Relaxed structures: amorphous Ta54Ba25Zr21 oxide

A learned potential made each cell by melting and quenching, and DFT then relaxed it at 0 K.

A cell of the glass, with its volume free (Ba8O67Ta18Zr7), relaxed in r2SCAN+rVV10:
100
Lattice="11.4603 0 0 0 11.4603 0 0 0 11.4603" pbc="T T T"
O 9.792 5.996 0.028
O 5.045 9.258 0.025
Ta 2.737 3.878 0.069
Ta 7.186 1.808 0.292
O 3.53 2.218 0.317
O 9.647 9.08 0.43
O 5.705 0.511 0.539
O 1.053 4.091 0.834
Zr 10.213 10.978 0.84
O 5.898 3.082 1.221
O 3.787 4.989 1.215
O 0.619 10.102 1.173
O 7.579 5.321 1.312
Ba 10.076 3.507 1.432
O 5.445 7.14 1.513
Ta 5.774 4.957 1.642
O 2.746 8.315 1.646
O 11.424 7.541 1.808
O 3.677 10.808 1.853
Zr 4.239 1.283 2.04
O 11 1.072 2.065
O 7.845 1.495 2.078
Zr 4.695 9.177 2.202
Ba 8.339 7.725 2.285
Ta 1.216 8.833 2.506
O 6.647 9.749 2.53
O 9.114 10.635 2.471
O 2.242 1.322 2.694
Ba 1.434 5.317 3.128
Ta 7.43 11.39 3.13
O 4.068 2.929 3.399
O 5.647 0.578 3.45
Ta 0.708 0.882 3.5
O 5.825 5.061 3.533
O 10.101 4.944 3.675
O 1.164 10.404 3.831
O 1.561 7.751 4.109
O 4.443 8.736 4.118
O 0.37 2.707 4.284
O 9.115 2.265 4.558
O 8.749 8.523 4.654
Ta 4.516 4.079 4.756
O 3.544 5.77 4.782
O 7.846 11.361 5.007
O 10.844 0.077 5.112
Ta 10.193 3.769 5.071
Zr 3.215 7.715 5.328
O 1.705 0.956 5.537
O 5.809 3.612 5.944
Ta 9.303 0.833 5.953
O 3.055 3.39 6.023
O 0.398 4.453 6.031
Ta 1.129 10.534 6.036
O 2.772 9.716 6.065
Ba 7.101 6.092 6.164
O 11.414 9.091 6.222
Ba 5.432 10.421 6.194
Ta 1.33 2.741 6.264
Ta 9.467 8.789 6.284
O 9.016 4.353 6.475
O 4.987 7.921 6.592
O 10.595 2.255 6.665
O 9.725 7.072 6.789
O 2.601 7.146 7.304
O 7.722 8.767 7.273
O 9.438 10.765 7.265
O 8.254 1.521 7.499
O 5.012 5.491 7.891
O 1.05 11.103 7.875
O 1.347 2.376 8.091
Ta 9.094 3.377 8.167
Ba 0.299 6.257 8.173
Ta 4.288 7.094 8.185
Ba 4.847 3.02 8.476
O 7.714 6.315 8.711
O 7.433 3.773 8.83
O 4.554 11.02 8.869
Ta 0.388 0.941 9.146
Ta 7.937 8.132 9.085
Zr 8.776 0.272 9.193
O 10.134 1.981 9.242
O 9.874 4.661 9.232
O 5.799 8.172 9.157
O 9.774 7.986 9.527
O 7.643 10.077 9.656
O 2.871 4.288 9.765
O 6.876 1.152 9.851
O 10.62 11.044 9.939
O 3.74 7.205 10.096
Zr 5.799 10.779 10.257
O 0.842 7.683 10.436
Zr 8.003 5.268 10.509
O 1.429 0.923 10.57
Ba 2.401 9.8 10.681
O 5.843 5.415 10.907
Ta 5.428 7.332 11.022
O 7.417 7.507 10.969
O 8.161 3.341 11.22
O 8.79 0.664 11.345
Ta 10.703 7.622 11.312

A cell of the glass, with its volume free (Ba9O68Ta18Zr7), relaxed in r2SCAN+rVV10:
102
Lattice="11.6087 0 0 0 11.6087 0 0 0 11.6087" pbc="T T T"
O 6.88 4.577 0.201
O 5.616 1.744 0.266
O 8.568 6.731 0.336
Ba 2.25 7.637 0.432
O 10.678 10.739 0.394
Ta 6.625 6.4 0.535
Ta 4.982 11.555 0.455
O 8.982 1.473 0.706
Ba 1.326 3.41 0.686
Ta 8.631 11.267 0.712
O 1.592 0.867 0.912
Zr 5.151 3.596 0.857
O 6.713 11.003 1.124
O 1.381 9.956 1.211
O 4.844 5.896 1.281
O 10.704 4.726 1.473
O 9.007 9.339 1.638
O 3.957 0.112 1.926
O 11.426 7.59 1.878
O 3.515 3.757 2.033
O 6.856 7.523 2.107
Zr 11.142 9.556 2.114
O 1.541 5.64 2.328
Ba 9.014 3.07 2.73
O 6.384 3.556 2.692
Ta 11.243 5.921 2.776
Zr 1.977 11.356 2.774
O 8.764 0.076 2.928
Zr 3.49 5.643 2.883
O 3.408 7.741 2.926
Ta 8.428 8.085 3.002
O 11.452 11.46 2.955
O 9.327 6.472 3.217
O 1.942 1.53 3.734
O 1.136 9.352 3.666
Ba 6.244 11.336 3.919
O 10.044 9.202 3.986
O 3.356 10.491 4.036
O 4.812 1.972 4.143
O 11.436 4.574 4.265
Ta 10.006 0.053 4.384
O 4.493 4.859 4.387
Ta 6.091 3.536 4.541
O 7.4 8.497 4.513
Ta 2.874 8.716 4.464
O 0.094 7.025 4.69
O 10.113 1.838 4.835
Ta 3.135 2.271 4.95
O 7.036 5.137 4.966
O 7.42 2.319 5.078
O 2.605 6.363 5.068
O 2.179 3.898 5.452
Ta 11.474 8.953 5.456
O 11.439 10.88 5.541
Ta 0.841 5.454 5.612
O 4.447 8.802 5.574
O 8.625 11.462 5.724
Zr 7.13 6.932 5.88
O 1.69 8.7 6.073
O 9.02 6.839 6.224
O 4.755 3.426 6.277
Ta 3.836 5.15 6.326
O 3.052 1.186 6.367
O 5.781 11.274 6.424
O 5.065 6.522 6.463
Ta 8.759 1.791 6.623
O 9.121 3.636 7.117
O 11.338 5.641 7.086
Ta 5.012 9.812 7.099
O 10.819 8.833 7.153
O 6.426 8.401 7.421
O 2.266 5.437 7.46
Ba 1.014 0.473 7.717
O 10.117 1.052 7.671
Zr 9.311 5.54 7.722
O 3.351 10.418 7.846
O 7.495 1.522 7.946
O 7.241 5.878 7.891
Ba 8.558 10.052 8.143
Ba 4.963 1.594 8.308
O 4.514 5.049 8.403
Ba 1.134 7.68 8.53
Zr 5.606 6.802 8.608
O 2.233 2.806 8.805
O 5.584 10.214 9.02
O 9.258 7.376 9.097
O 3.855 8.042 9.159
Ta 2.862 4.422 9.322
O 9.987 4.92 9.741
Ta 3.837 9.928 9.787
Ba 9.306 2.234 9.899
O 1.795 10.119 10.092
O 0.118 0.977 10.185
O 3.958 0.231 10.403
O 1.716 5.431 10.355
O 6.131 7.13 10.526
O 8.436 11.126 10.513
Ta 9.908 6.589 10.616
O 3.959 3.83 10.785
O 11.481 7.508 10.806
Ta 0.789 11.305 11.312
O 4.393 9.632 11.592

A cell of the glass, with its volume free (Ba8O67Ta18Zr7), relaxed in r2SCAN+rVV10:
100
Lattice="11.4758 0 0 0 11.4758 0 0 0 11.4758" pbc="T T T"
Ba 1.21 2.635 0.16
O 9.632 6.233 0.368
O 6.769 7.884 0.419
O 3.258 0.872 0.548
O 2.082 5.691 0.454
Ta 4.743 1.938 0.65
O 3.647 3.506 0.964
Ta 0.21 6.273 1.201
Ta 8.516 7.673 1.169
O 11.284 4.471 1.363
O 4.851 9.768 1.377
O 8.884 1.438 1.475
Ba 8.716 4.076 1.564
O 11.212 9.954 1.603
O 6.211 3.119 1.658
Ta 10.362 0.333 1.774
Ba 2.446 10.471 2.166
O 0.359 1.274 2.287
Zr 2.944 5.042 2.322
O 4.433 6.408 2.257
O 5.157 1.099 2.413
O 7.61 6.353 2.358
O 10.47 7.406 2.392
O 8.605 9.105 2.408
O 1.363 6.375 2.707
Ba 6.652 10.489 3.223
Zr 5.948 6.105 3.427
Ta 5.706 2.703 3.462
Ta 10.402 9.142 3.457
O 9.928 11.065 3.539
O 4.561 4.276 3.59
O 2.028 3.722 3.69
O 9.867 3.543 3.934
O 7.077 4.231 3.853
O 0.778 9.273 4.114
O 5.924 7.766 4.507
O 7.107 1.877 4.602
O 4.287 1.906 4.685
Ba 11.195 5.967 4.783
O 9.766 8.301 4.931
Ta 8.446 3.498 5.038
Ba 0.173 1.665 5.078
O 2.699 5.894 5.148
Zr 3.194 3.829 5.314
O 4.935 10.503 5.263
O 2.309 11.176 5.397
O 7.857 10.75 5.559
Ta 4.018 0.449 5.979
O 5.139 4.172 6.048
O 8.66 5.01 6.046
Ta 1.213 9.654 6.052
O 9.053 2.089 6.255
O 3.317 8.553 6.27
O 11.172 10.601 6.285
Ta 7.591 0.815 6.429
Zr 5.419 8.361 6.362
O 2.506 2.206 6.542
O 0.932 7.732 6.451
O 0.154 4.208 6.562
Ta 2.63 6.818 6.796
O 5.787 1.102 6.871
O 7.216 7.183 6.966
O 4.601 6.619 7.219
O 2.854 4.677 7.317
Ba 9.051 9.205 7.285
O 6.123 9.65 7.697
O 10.09 6.281 7.835
O 3.904 11.433 7.849
Ta 4.967 4.632 7.886
Ta 8.129 5.843 7.864
O 1.677 10.039 7.986
O 6.8 4.514 8.225
O 7.871 0.29 8.252
Ta 10.924 4.371 8.304
Ta 2.391 2.935 8.419
O 4.352 2.946 8.515
O 9.19 3.86 8.671
O 2.218 6.863 8.743
O 0.415 2.786 8.816
Zr 5.811 11.203 8.903
O 10.769 8.878 9.163
O 2.335 1.276 9.444
Ta 2.58 10.876 9.352
O 8.242 6.73 9.511
O 4.631 5.459 9.667
O 2.393 4.21 9.812
O 11.425 5.362 9.864
Zr 10.242 7.057 9.895
O 4.229 10.139 9.946
Ba 8.541 1.667 10.268
Ta 3.006 6.125 10.264
O 6.624 10.183 10.452
O 5.762 1.411 10.593
O 3.945 7.685 10.924
O 1.634 10.301 10.87
Zr 11.157 9.711 10.957
O 10.538 0.202 11.243
O 0.346 7.676 11.309
O 9.338 8.717 11.263
Ta 5.344 8.992 11.298

A cell of the glass, with its volume free (Ba8O67Ta18Zr7), relaxed in r2SCAN+rVV10:
100
Lattice="11.5433 0 0 0 11.5433 0 0 0 11.5433" pbc="T T T"
O 2.505 9.803 0.225
O 6.518 1.668 0.272
O 2.412 1.997 0.46
O 4.864 8.716 0.629
O 9.006 0.485 0.736
O 7.527 9.483 0.75
Ta 7.318 11.435 0.76
Ba 3.139 4.515 0.91
O 0.045 5.202 1.021
O 2.345 7.119 1.033
O 0.148 8.422 1.034
O 11.436 11.121 0.993
Ba 4.072 0.195 1.126
O 6.996 4.057 1.475
Ba 0.336 1.975 2.008
Ta 0.675 6.773 2.114
Ba 6.381 7.302 2.231
O 4.6 2.679 2.446
Ba 9.901 9.754 2.52
O 6.592 11.405 2.498
O 4.846 5.362 2.676
O 1.993 11.468 2.664
O 10.246 6.62 2.777
O 1.635 5.447 3
Ta 5.829 3.831 3.07
O 9.726 3.472 3.22
O 10.349 0.812 3.646
Ta 9.376 5.263 3.724
O 0.836 7.836 3.848
O 7.084 2.255 3.924
O 7.526 5.357 3.914
O 8.024 8.475 3.892
O 4.367 0.301 3.998
Ta 9.007 1.924 4.231
Ta 2.56 0.202 4.341
O 1.666 1.883 4.531
Zr 6.3 0.279 4.57
O 8.292 11.541 4.673
O 5.382 4.251 5.027
O 10.82 9.826 4.957
O 5.796 7.223 5.091
Ba 2.806 5.505 5.244
O 2.154 10.078 5.206
O 9.951 5.255 5.427
Ta 7.317 8.512 5.537
Ta 0.816 8.809 5.459
O 6.102 10.008 5.567
O 9.372 1.975 6.017
Ta 6.333 5.61 5.991
Zr 9.827 11.253 6.029
O 0.137 0.477 6.319
O 2.999 0.8 6.52
O 1.43 3.687 6.537
O 7.884 6.785 6.476
O 1.996 7.683 6.493
O 8.694 9.37 6.547
O 6.383 1.135 6.556
Ta 1.431 1.775 6.551
O 7.634 4.159 6.709
O 11.522 5.803 7.335
O 11.433 8.79 7.327
O 5.215 5.842 7.443
Zr 9.507 5.39 7.475
Ta 6.77 2.669 7.589
O 5.108 3.25 7.982
Ba 4.673 10.957 8.013
O 9.552 11.218 8.011
O 2.49 5.684 8.169
Zr 1.058 7.246 8.28
O 1.027 2.042 8.451
Zr 0.96 4.208 8.497
Zr 9.67 9.253 8.467
O 9.672 7.136 8.619
O 10.336 4.038 8.753
Zr 4.23 4.935 9.07
O 7.863 5.296 9.063
O 7.48 2.356 9.281
O 7.778 8.722 9.437
O 2.744 3.595 9.638
O 4.666 8.844 9.664
O 3.712 0.833 9.841
Ba 10.078 1.315 9.854
O 0.42 5.764 9.898
O 1.79 8.314 9.875
Ta 8.261 6.793 10.013
O 10.672 9.59 10.132
Ta 2.145 1.674 10.189
O 1.04 0.102 10.263
O 3.864 6.331 10.518
O 5.618 4.194 10.55
O 6.314 10.928 10.613
Ta 6.218 9.005 10.746
O 0.286 3.13 10.752
Ta 10.751 4.699 10.953
O 6.731 7.095 11.114
Ta 7.121 3.326 11.231
O 9.07 3.596 11.224
Ta 3.249 8.063 11.15
O 9.487 6.265 11.275
Ta 0.605 9.957 11.366

A cell of the glass, with its volume free (Ba9O68Ta18Zr7), relaxed in r2SCAN+rVV10:
102
Lattice="11.4022 0 0 0 11.4022 0 0 0 11.4022" pbc="T T T"
Ta 11.317 1.577 0.139
O 3.195 5.094 0.078
O 1.883 0.807 0.289
Ta 9.821 9.628 0.264
Ba 7.307 2.318 0.438
O 8.251 10.771 0.382
Ta 6.546 9.792 0.555
O 7.916 8.208 0.828
O 10.783 11.214 0.84
O 9.785 2.263 0.876
O 4.24 2.716 0.854
O 4.945 8.535 0.862
O 5.672 0.071 1.035
Ta 8.223 6.245 1.148
O 0.872 2.841 1.272
O 10.114 5.996 1.275
Ba 1.837 9.491 1.373
Zr 4.609 4.723 1.586
O 10.534 8.579 1.602
O 7.818 4.474 1.818
Zr 2.649 1.94 1.853
O 6.292 6.406 2.231
O 1.3 6.738 2.234
O 3.831 6.34 2.641
O 2.692 4.049 2.672
Ta 5.011 7.989 2.737
O 6.311 9.627 2.685
O 3.261 11.389 2.677
Zr 10.779 6.982 2.971
Zr 5.501 0.154 3.113
O 6.849 1.655 3.092
Ba 10.698 2.977 3.252
O 8.78 6.54 3.314
O 3.41 8.77 3.352
Ta 2.17 5.635 3.57
O 1.422 1.462 3.689
O 4.17 1.854 3.694
O 5.336 4.17 3.659
Zr 7.249 5 3.749
O 0.279 5.419 4.13
O 11.033 8.669 4.134
O 9.447 0.976 4.197
Ta 2.723 0.495 4.6
O 8.4 3.562 4.614
O 5.496 8.204 4.603
Ta 7.901 1.638 4.781
Ba 8.122 8.808 4.784
O 4.437 10.785 4.926
O 6.82 11.312 4.92
O 2.77 6.825 5.022
Ta 4.421 3.188 5.155
O 2.824 4.44 5.298
O 6.98 6.2 5.272
O 1.836 10.244 5.347
Zr 3.752 8.674 5.52
Ta 0.145 9.251 5.848
O 3.216 1.774 5.937
O 5.953 2.409 5.908
O 10.081 10.19 6.267
O 4.927 4.649 6.522
O 11.258 7.483 6.464
Ba 10.234 4.841 6.617
Ta 5.779 10.847 6.591
O 8.201 1.62 6.722
Ta 3.275 5.797 6.747
O 4.871 7.075 6.779
O 7.106 9.693 7.034
Ta 6.549 6.044 7.118
O 0.36 2.741 7.214
O 8.421 6.793 7.192
O 2.609 7.684 7.24
O 4.349 9.779 7.197
O 7.384 4.333 7.579
O 1.531 5.453 7.585
O 0.776 9.31 7.92
O 5.928 0.698 7.967
Ta 6.893 2.517 7.969
Ta 0.906 7.197 8.233
O 2.113 0.51 8.413
Ba 8.879 11.107 8.448
Ta 1.125 2.168 8.723
O 3.946 5.515 8.712
O 10.629 6.416 8.895
O 6.614 6.836 8.87
O 5.408 2.978 9.182
Zr 8.65 7.106 9.192
O 8.01 2.041 9.323
O 2.683 3.09 9.434
Ta 1.243 10.43 9.382
Ba 4.383 8.059 9.453
O 11.365 0.606 9.608
O 1.687 7.328 9.878
O 9.135 8.891 9.918
Ta 4.169 4.254 10.042
Ba 4.316 0.638 10.114
O 0.021 2.962 10.09
O 6.074 9.938 10.2
O 2.776 9.959 10.253
O 0.062 9.548 10.579
O 8.344 5.835 10.737
O 5.651 4.713 11.244
Ba 0.632 5.266 11.179

A cell of the glass, with its volume free (Ba8O67Ta18Zr7), relaxed in r2SCAN+rVV10:
100
Lattice="11.3718 0 0 0 11.3718 0 0 0 11.3718" pbc="T T T"
O 4.765 5.436 0.047
Ta 8.232 10.396 0.137
Ba 0.458 10.09 0.555
O 6.921 9.272 0.77
Ba 4.282 8.61 0.904
O 4.383 2.408 1.109
O 2.077 3.549 1.164
O 11.014 3.82 1.156
O 3.207 10.894 1.173
Ba 7.2 6.624 1.32
O 9.067 0.17 1.418
Ta 2.873 1.283 1.535
O 9.592 9.028 1.528
O 8.305 2.921 1.561
O 0.736 1.351 1.726
Zr 4.083 4.471 1.652
O 11.222 6.215 1.745
Zr 10.093 1.848 1.817
O 2.457 6.16 1.814
O 6.117 4.108 2.275
Ta 1.103 4.8 2.453
O 4.809 6.317 2.643
Ta 7.491 3.307 3.226
O 8.62 7.312 3.34
O 3.184 1.161 3.353
O 2.922 4.359 3.376
Ta 9.669 8.878 3.355
O 3.398 8.532 3.524
Ta 3.26 6.704 3.646
O 0.015 9.877 3.572
O 9.445 2.185 3.736
O 0.189 3.776 3.809
O 8.581 4.648 4.04
O 6.78 1.733 4.065
O 1.324 6.145 4.117
O 8.43 9.968 4.329
Ba 4.404 10.737 4.749
O 10.577 7.714 4.843
O 6.701 6.724 4.9
Ba 2.255 2.618 5.13
Ta 10.118 3.381 5.126
O 6.232 3.963 5.208
Zr 8.711 6.502 5.235
O 4.021 6.064 5.325
Ta 0.751 9.703 5.357
O 1.709 8.12 5.721
O 1.981 11.018 5.691
O 10.339 5.277 5.819
Ta 6.694 2.19 5.98
Ta 0.566 6.512 5.95
Ta 5.713 5.676 6.059
O 11.181 2.4 6.214
O 8.525 2.788 6.151
Ta 7.773 9.79 6.158
O 6.862 0.238 6.287
O 4.753 1.966 6.303
O 6.086 9.065 6.352
O 8.733 8.201 6.531
O 10.843 10.036 6.633
O 1.47 5.031 6.727
O 7.704 5.61 6.989
O 2.693 2.563 7.619
O 5.083 4.468 7.605
O 5.315 6.911 7.578
O 0.11 7.335 7.65
O 4.619 10.647 7.713
O 8.489 10.474 7.814
O 6.67 2.23 8.011
Ta 4.516 2.701 8.136
O 2.97 8.747 8.184
Ta 4.944 8.726 8.182
Ba 9.723 1.708 8.383
Zr 9.96 8.932 8.367
Ba 2.226 0.052 8.53
Zr 6.314 0.075 8.554
Zr 1.766 4.207 8.565
O 9.554 4.245 8.784
Ta 8.314 5.571 8.832
O 2.511 6.153 9.041
O 8.902 7.335 8.973
O 0.68 2.514 9.136
O 0.443 9.52 9.11
O 6.355 9.532 9.164
Ta 1.583 7.904 9.287
O 4.796 1.281 9.386
Zr 4.654 5.765 9.432
O 3.622 3.848 9.524
O 6.679 5.125 9.66
O 4.726 7.742 9.858
O 9.467 9.787 10.253
O 7.387 0.359 10.401
O 0.741 4.564 10.4
O 0.02 7.111 10.367
O 2.065 1.306 10.94
O 2.204 8.547 10.872
O 10.409 1.762 11.051
Ta 0.722 2.63 11.086
Ba 6.533 2.803 11.087
O 8.976 5.618 11.062
Ta 10.795 5.662 11.361
